Computed properties of Cs3RbMg4P4 (I4mm)

Cs3RbMg4P4 was derived from CsCaP (P4/nmm; itself a constructed crystal) by replacing Ca by Mg, then replacing 25% of the Cs by Rb in an ordered pattern.

We optimised the atoms and lattice with plane-wave HSE06 in VASP, keeping the symmetry. We then ran TPSS (VASP) on the result. For comparison we relaxed it with r2SCAN (VASP) and the machine-learned potential PET-OMat-S.

Computing times, on virtual CPUs of a shared Intel Xeon server
Method | k-points | One run
HSE06 (VASP) | 3×3×3 | 7.6 min on 4 CPUs
r2SCAN (VASP) | 4×4×4 | 4.8 min on 1 CPU
TPSS (VASP) | 4×4×4 | 4.6 min on 1 CPU
TASK (VASP) | 4×4×4 | 3.3 min on 1 CPU
HSE12 (VASP) | 3×3×3 | 88 s on 12 CPUs
PET-OMat-S | n/a | under 1 s on 1 CPU
One run is the wall time to compute the 12-atom cell from scratch, at fixed geometry with those k-points, plus any analysis of its bands, orbitals and charges, which differs between methods. Semilocal runs correct the energies, forces and stresses of HSE06 (VASP) for a coarse k-mesh, and a single run's time leaves them out.

The formation energy's elemental references include orthorhombic P. The HSE06 k-mesh is coarse, which can put its gap about 0.05 eV off.

The crystal is tetragonal (I4mm). Its primitive cell in POSCAR format:
Cs3RbMg4P4
1.0
-4.5031 4.5031 0
-4.5031 -4.5031 0
4.5031 0 8.5638
P Mg Rb Cs
4 4 1 3
Direct
0.1701 0.1701 0.8402
0.6715 0.6715 0.8431
0.3318 0.8318 0.1635
0.8318 0.3318 0.1635
0.0015 0.0015 0.0018
0.5003 0.5003 0.0018
0.0015 0.5003 0.0018
0.5003 0.0015 0.0018
0.9157 0.9157 0.3314
0.4264 0.4264 0.3528
0.5745 0.0745 0.6491
0.0745 0.5745 0.6491

Property | HSE06 | r2SCAN | PET-OMat-S | TPSS
Band gap (eV) | 2.24 | 1.81 | n/a | 1.69
Formation energy (eV/atom) | −0.693 | −0.781 | −0.630 | n/a
Volume per atom (Å³) | 28.94 | 28.70 | 29.58 | n/a
Bulk modulus (GPa) | n/a | n/a | 22 | n/a
Harmonic-mean electron mass (m_e) | 0.275 | 0.454 | n/a | 0.425

TASK in the program VASP disagrees on the band gap, giving 2.99 eV.

At 0 K, PET-OMat-S finds no imaginary vibration in a supercell of 48 atoms.